Relaxed surfaces of CaLuAlO4 (Pnma)

Miller indices refer to the conventional cell with roughly a = 11.1 Å, b = 6.5 Å, c = 5.2 Å. A slab's termination, or an adsorbate's site, needn't be the most stable one. Unless it was free, the lattice is the bulk crystal's, which may come from another functional.

A (121) slab (16 Al, 16 Ca, 16 Lu and 64 O atoms), relaxed in r2SCAN:
112
Lattice="12.2144 0 0 4.4071 11.4202 0 0 0 25.7193" pbc="T T F"
O 4.908 4.215 7.69
O 8.411 0.393 7.936
O 4.612 1.391 8.233
O 10.932 2.382 8.226
O 7.476 9.068 8.442
O 13.201 8.334 8.454
Ca 6.842 1.82 8.627
O 10.411 9.575 8.619
Lu 8.757 10.758 8.624
Ca 9.263 7.634 8.711
Ca 3.207 7.915 8.691
Al 9.692 1.257 8.755
Al 4.261 3.02 8.805
Ca 12.972 2.113 8.856
Al 12.749 6.754 8.894
O 4.585 9.765 8.899
Lu 6.13 5.231 8.976
O 14.166 5.85 9.144
O 11.126 6.265 9.163
O 8.273 5.543 9.288
O 5.328 7.134 9.267
Al 5.993 8.816 9.318
Lu 12.373 10.152 9.292
O 8.766 2.59 9.609
Lu 10.238 4.159 9.554
O 2.734 2.962 9.686
O 5.592 3.446 10.035
O 9.978 0.022 10.061
O 6.873 0.368 10.432
O 12.157 3.666 10.445
O 8.457 11.004 10.667
O 0.561 1.004 10.829
Lu 16.179 10.472 10.842
Lu 1.935 4.645 10.941
Al 8.271 5.978 11.047
O 15.231 8.396 10.974
O 8.812 7.662 11.056
O 6.04 9.095 11.097
O 12.375 9.038 11.384
Al 5.527 0.175 11.484
Ca 2.745 1.35 11.5
Ca 8.702 1.38 11.478
O 9.689 5.076 11.621
Ca 10.962 7.128 11.555
Ca 4.826 7.156 11.587
Al 12.188 2.429 11.734
O 6.708 5.701 11.778
O 13.153 6.416 11.839
Al 13.789 8.087 11.88
O 3.8 4.968 12.081
Lu 7.917 9.391 12.145
Lu 5.726 3.645 12.19
O 4.937 1.649 12.265
O 10.651 2.243 12.521
O 1.426 2.973 12.6
O 9.95 10.391 12.786
O 7.678 2.998 12.933
O 16.203 10.415 13.119
O 6.978 11.145 13.198
O 8.284 0.319 13.454
Lu 11.903 9.743 13.53
Lu 9.712 3.997 13.574
O 13.828 8.421 13.638
Al 3.84 5.301 13.839
O 4.475 6.972 13.881
O 10.92 7.688 13.941
Al 5.441 10.96 13.986
Ca 12.802 6.232 14.132
O 7.939 8.313 14.098
Ca 4.52 0.588 14.241
Ca 10.476 0.618 14.219
Al 7.694 1.793 14.235
Ca 6.666 6.261 14.164
O 5.253 4.35 14.335
O 11.589 4.294 14.622
O 2.397 4.993 14.746
O 8.816 5.727 14.663
Al 9.357 7.41 14.673
Lu 3.479 8.743 14.778
O 0.446 0.965 14.89
Lu 1.45 2.917 14.877
O 9.172 2.385 15.053
O 6.348 1.601 15.287
O 5.471 9.722 15.274
O 3.243 1.946 15.658
O 12.036 9.943 15.685
O 14.895 10.426 16.033
O 8.863 10.798 16.111
Lu 7.391 9.229 16.165
Lu 5.256 3.236 16.427
Al 11.636 4.572 16.402
O 9.355 7.846 16.432
O 12.3 6.255 16.452
O 6.502 7.124 16.557
O 3.463 7.539 16.575
Lu 11.498 8.157 16.743
O 13.043 3.623 16.821
Al 4.88 6.634 16.825
Al 13.367 10.368 16.914
Ca 4.656 11.275 16.863
Al 3.53 0.711 16.965
Ca 2.207 5.474 17.029
Ca 8.366 5.754 17.009
Ca 6.38 0.149 17.092
Lu 8.871 2.63 17.096
O 7.217 3.813 17.1
O 10.153 4.32 17.278
O 4.428 5.055 17.266
O 8.61 0.577 17.486
O 6.697 11.007 17.493
O 4.81 1.576 17.783
O 12.72 9.173 18.029

A (010) slab (8 Al, 8 Ca, 8 Lu and 32 O atoms), relaxed in r2SCAN:
56
Lattice="5.188 0 0 0 11.0873 0 0 0 28.129" pbc="T T F"
Ca 4.834 10.758 7.782
O 3.766 1.743 7.93
O 4.476 8.29 8.221
O 4.487 5.09 9.046
O 1.029 1.096 9.091
Al 5.029 6.81 9.101
Al 2.765 1.14 9.236
O 1.565 6.867 9.213
Lu 4.984 3.024 9.274
O 3.405 10.602 9.402
Lu 2.779 8.529 9.593
Ca 2.624 5.367 10.496
O 3.595 1.991 10.599
O 4.098 7.281 10.681
Ca 5.158 0.072 10.939
O 1.083 3.52 11.043
O 1.418 9.246 11.191
O 1.055 6.05 12.318
Al 0.3 4.449 12.357
O 3.752 4.38 12.362
Lu 0.037 7.963 12.434
O 1.556 0.559 12.532
Lu 2.564 2.482 12.533
O 4.014 9.938 12.479
Al 2.28 10.026 12.536
O 1.116 3.682 13.777
Ca 2.604 5.629 13.913
O 1.482 9.191 13.887
O 4.076 7.44 14.242
Ca 0.01 11.002 14.216
O 3.71 1.862 14.352
Lu 5.158 3.061 15.596
O 4.15 4.985 15.597
Al 4.874 6.605 15.593
O 1.42 6.693 15.65
Lu 2.631 8.668 15.695
Al 2.894 1.095 15.772
O 1.158 1.163 15.767
O 3.649 10.581 15.811
O 4.012 7.385 16.938
O 3.677 2.024 17.086
Ca 2.564 5.471 17.19
O 1.504 9.35 17.449
O 1.001 3.553 17.53
Ca 0.03 0.177 17.633
Lu 0.185 8.102 18.536
O 0.811 6.029 18.727
Lu 2.39 2.52 18.855
Al 0.171 4.404 18.893
O 4.159 9.764 18.916
O 3.623 4.448 19.038
Al 2.435 9.821 19.028
O 1.893 0.453 19.083
O 1.882 8.341 19.908
O 1.173 3.8 20.199
Ca 2.24 5.873 20.347

A (301) slab (16 Al, 16 Ca, 16 Lu and 64 O atoms), relaxed in r2SCAN:
112
Lattice="6.4445 0 0 0 19.1093 0 0 0 27.0621" pbc="T T F"
O 1.611 14.755 7.703
O 1.611 17.885 7.728
O 3.33 11.538 8.421
O 6.337 11.538 8.421
Al 1.611 16.318 8.434
O 0.263 8.409 8.492
O 2.959 8.409 8.492
Al 1.611 7.389 8.638
Lu 1.611 10.313 8.625
Lu 1.611 0.476 8.849
O 4.833 2.631 8.847
O 4.833 5.762 8.777
Ca 0.079 13.726 8.902
Ca 3.144 13.726 8.902
Ca 3.299 4.254 9.05
Ca 6.368 4.254 9.05
O 1.611 5.804 9.234
Al 4.833 11.3 9.328
Lu 4.833 7.73 9.428
O 1.611 2.595 9.466
O 0.204 16.129 9.632
O 3.018 16.129 9.632
Lu 4.833 17.329 9.742
O 3.491 0.08 9.773
O 6.176 0.08 9.773
Al 4.833 1.287 9.884
O 4.833 12.893 10.263
O 4.833 9.908 10.403
O 1.611 13.531 10.598
O 1.611 10.536 10.711
Al 1.611 2.984 11.221
O 3.433 7.257 11.337
O 6.234 7.257 11.337
O 0.248 4.119 11.416
O 2.974 4.119 11.416
Lu 1.611 15.605 11.421
O 4.833 1.609 11.631
Lu 1.611 5.988 11.596
Al 1.611 12.087 11.576
O 4.833 17.515 11.817
Ca 3.234 9.546 11.977
Ca 6.433 9.546 11.977
Ca 3.244 0.074 12.167
Ca 6.423 0.074 12.167
O 1.611 1.615 12.301
Al 4.833 7.044 12.435
Lu 4.833 13.07 12.404
Lu 4.833 3.582 12.545
O 1.611 17.534 12.502
O 3.459 14.998 12.575
O 6.207 14.998 12.575
O 0.238 11.881 12.703
O 2.984 11.881 12.703
Al 4.833 16.101 12.823
O 4.833 5.616 13.429
O 4.833 8.578 13.351
O 1.611 9.268 13.633
O 1.611 6.306 13.711
Al 1.611 17.892 14.239
O 3.46 3.003 14.359
O 6.207 3.003 14.359
Lu 1.611 11.302 14.517
O 0.237 18.995 14.487
O 2.985 18.995 14.487
Al 1.611 7.84 14.628
O 4.833 16.459 14.56
Lu 1.611 1.813 14.658
O 4.833 13.269 14.761
Ca 0.021 14.81 14.895
Ca 3.201 14.81 14.895
Ca 0.012 5.337 15.085
Ca 3.21 5.337 15.085
O 1.611 16.478 15.245
O 1.611 13.275 15.432
Al 4.833 2.797 15.486
Lu 4.833 8.896 15.466
O 3.471 10.764 15.646
O 6.196 10.764 15.646
Lu 4.833 18.388 15.641
O 0.211 7.627 15.725
O 3.011 7.627 15.725
Al 4.833 11.9 15.841
O 4.833 4.348 16.351
O 4.833 1.353 16.464
O 1.611 4.976 16.659
O 1.611 1.991 16.8
Al 1.611 13.596 17.178
O 0.269 14.804 17.289
O 2.953 14.804 17.289
Lu 1.611 16.664 17.321
O 3.427 17.865 17.43
O 6.24 17.865 17.43
Lu 1.611 7.153 17.634
O 4.833 12.289 17.596
Al 1.611 3.583 17.734
O 4.833 9.08 17.828
Ca 0.077 10.63 18.012
Ca 3.145 10.63 18.012
Ca 3.301 1.158 18.16
Ca 6.366 1.158 18.16
O 1.611 12.253 18.215
Lu 4.833 14.408 18.213
O 1.611 9.122 18.285
Lu 4.833 4.571 18.437
Al 4.833 7.495 18.424
O 0.108 3.346 18.641
O 3.115 3.346 18.641
O 3.485 6.475 18.571
O 6.182 6.475 18.571
Al 4.833 17.675 18.628
O 4.833 16.108 19.334
O 4.833 0.128 19.359

A (210) slab (12 Al, 12 Ca, 12 Lu and 48 O atoms), relaxed in r2SCAN:
84
Lattice="5.188 0 0 0 17.0016 0 0 0 27.848" pbc="T T F"
Ca 2.582 3.388 7.589
O 1.28 5.008 7.995
O 3.377 16.913 8.389
O 3.985 8.041 8.473
O 2.095 14.244 8.631
Lu 2.775 9.74 9.025
O 1.259 2.579 9.116
Lu 4.995 0.968 9.188
O 3.894 3.978 9.206
Al 0.442 4.199 9.315
Ca 2.705 6.247 9.293
O 1.349 11.282 9.273
Ca 4.983 14.285 9.347
Al 2.475 15.814 9.417
O 3.892 12.271 9.639
Al 2.246 12.769 9.586
O 1.493 8.235 9.901
O 0.87 16.347 9.88
Al 4.934 8.129 9.955
O 4.087 9.58 10.641
O 1.191 4.761 10.822
O 3.461 15.286 10.846
O 4.21 1.492 10.949
O 4.224 6.887 11.007
O 1.284 13.264 11.028
Lu 2.628 2.878 11.078
Lu 0.017 11.409 11.167
Ca 5.054 16.615 11.947
Ca 2.634 8.34 12.01
O 1.639 1.516 12.406
Lu 0.038 5.664 12.491
O 3.713 4.013 12.566
O 1.068 10.049 12.581
Lu 2.561 14.143 12.562
O 3.983 12.381 12.717
O 1.084 7.381 13.445
O 1.491 15.875 13.469
Al 2.268 0.466 13.672
Ca 5.125 2.407 13.667
Al 0.303 8.957 13.75
O 3.994 0.401 13.816
O 3.759 8.988 13.891
O 1.165 4.398 13.957
O 1.4 12.985 14.032
Al 2.897 4.43 14.098
Ca 2.531 10.979 14.181
Al 4.862 12.92 14.176
O 3.678 6.005 14.403
O 4.085 14.513 14.379
O 1.389 1.005 15.131
O 3.662 3.337 15.267
O 1.119 9.373 15.282
Lu 5.155 16.245 15.286
Lu 2.632 7.723 15.357
O 4.233 11.871 15.442
Ca 0.04 5.047 15.838
Ca 2.46 13.773 15.901
Lu 2.611 1.978 16.681
O 3.878 0.122 16.82
O 1.63 6.5 16.841
Lu 0.034 10.508 16.77
O 1.616 11.895 16.899
O 3.785 8.626 17.026
O 0.867 15.102 17.002
O 1.493 3.807 17.207
O 4.087 5.151 17.947
Al 2.34 5.258 17.893
O 3.464 14.041 17.968
O 1.298 1.116 18.209
Al 4.84 0.617 18.262
Al 5.069 14.574 18.431
Al 3.036 9.188 18.533
Ca 2.389 16.103 18.501
O 3.943 2.105 18.575
Ca 0.111 7.14 18.555
O 1.3 9.409 18.642
O 3.853 10.807 18.732
Lu 2.401 12.418 18.66
Lu 0.181 3.646 18.823
O 4.689 16.144 19.217
O 1.391 5.346 19.376
O 0.783 13.475 19.459
O 3.874 8.379 19.853
Ca 5.176 9.998 20.259
